Crystal record: Cd3F2Cl4 (I4/mmm)

This crystal was modelled from Cd3F2Br4 (I4/mmm; itself a randomly generated crystal) by replacing Br by Cl.

How was it computed?
Our DFT code relaxed the cell in PBEsol, with our DFT code's soft PAW datasets, plane waves to 420 eV, Gaussian smearing of 0.02 eV. That geometry also served for the hybrid HSE06@PBE (GPAW). A copy was also relaxed with the machine-learned potential SevenNet-0 and r2SCAN (our DFT code).

Computing times, on virtual CPUs of a shared Intel Xeon (Granite Rapids) server
Method | k-points | One run
PBEsol (our DFT code) | 4×4×4 | 38 s on 1 CPU
r2SCAN (our DFT code) | 4×4×4 | 18 s on 1 CPU
HSE06@PBE (GPAW) | 3×3×3 | not given
SevenNet-0 | n/a | under 1 s on 1 CPU
One run is the wall time to compute the 9-atom cell from scratch, at fixed geometry with those k-points, plus any analysis of its bands, orbitals and charges, which differs between methods.

Where are the atoms?
data_Cd3F2Cl4
_symmetry_space_group_name_H-M 'I4/mmm'
_symmetry_Int_Tables_number 139
_cell_length_a 7.557
_cell_length_b 7.557
_cell_length_c 8.453
_cell_angle_alpha 90
_cell_angle_beta 90
_cell_angle_gamma 90
loop_
_atom_site_label
_atom_site_fract_x
_atom_site_fract_y
_atom_site_fract_z
F1 0 0.5 0.25
Cl1 0.2658 0.2658 0
Cd1 0 0 0.5
Cd2 0 0.5 0

What does the calculation predict?
Property | Method and value
Band gap (eV) | PBEsol gives 2.40, HSE06@PBE gives 4.01, r2SCAN gives 3.22
Formation energy (eV/atom) | PBEsol gives −1.345, SevenNet-0 gives −1.378, r2SCAN gives −1.586
Volume per atom (Å³) | PBEsol gives 26.82, SevenNet-0 gives 28.56, r2SCAN gives 27.28
Mean static permittivity | PBEsol gives 13.2, r2SCAN gives 10.2
Harmonic-mean electron mass (m_e) | PBEsol gives 0.327
Harmonic-mean hole mass (m_e) | PBEsol gives 0.81
Mean electronic permittivity | PBEsol gives 2.91, r2SCAN gives 2.66

In PBEsol the gap is direct; the valence edge is mainly F p, Cl p and Cd d; the conduction edge is mainly Cd s.

What is known of its stability?
At 0 K, PBEsol finds it unstable, with imaginary vibration at the zone centre (down to 29i cm⁻¹).